Relaxed crystal structures

CaNi5In (R-3m), relaxed in r2SCAN:
{"group": "R-3m", "cell": {"a": 4.831, "c": 29.422}, "sites": [["Ca", "3a", 0, 0, 0], ["Ca", "3b", 0, 0, 0.5], ["Ni", "6c", 0, 0, 0.1662], ["Ni", "6c", 0, 0, 0.3004], ["Ni", "18h", 0.1658, 0.8342, 0.9005], ["In", "6c", 0, 0, 0.389]]}

CaNi2Al3 (P6/mmm), relaxed in r2SCAN:
{"group": "P6/mmm", "cell": {"a": 5.351, "c": 3.9}, "sites": [["Ca", "1a", 0, 0, 0], ["Ni", "2c", "1/3", "2/3", 0], ["Al", "3g", 0.5, 0, 0.5]]}

CaNiSb (F-43m), relaxed in r2SCAN:
{"group": "F-43m", "cell": {"a": 6.393}, "sites": [["Ca", "4b", 0.5, 0.5, 0.5], ["Ni", "4c", 0.25, 0.25, 0.25], ["Sb", "4a", 0, 0, 0]]}

CaNiSb (P-6m2), no spin, relaxed in r2SCAN:
{"group": "P-6m2", "cell": {"a": 4.27, "c": 4.324}, "sites": [["Ca", "1a", 0, 0, 0], ["Ni", "1d", "1/3", "2/3", 0.5], ["Sb", "1f", "2/3", "1/3", 0.5]]}

CaNi5 (F-43m), relaxed in r2SCAN:
{"group": "F-43m", "cell": {"a": 6.803}, "sites": [["Ca", "4a", 0, 0, 0], ["Ni", "4c", 0.25, 0.25, 0.25], ["Ni", "16e", 0.6236, 0.6236, 0.6236]]}

CaNi5 (Cmcm), relaxed in r2SCAN:
{"group": "Cmcm", "cell": {"a": 9.341, "b": 7.836, "c": 4.716}, "sites": [["Ca", "4c", 0, 0.1852, 0.25], ["Ni", "8e", 0.2893, 0, 0], ["Ni", "4c", 0, 0.5747, 0.25], ["Ni", "8g", 0.2028, 0.7631, 0.25]]}
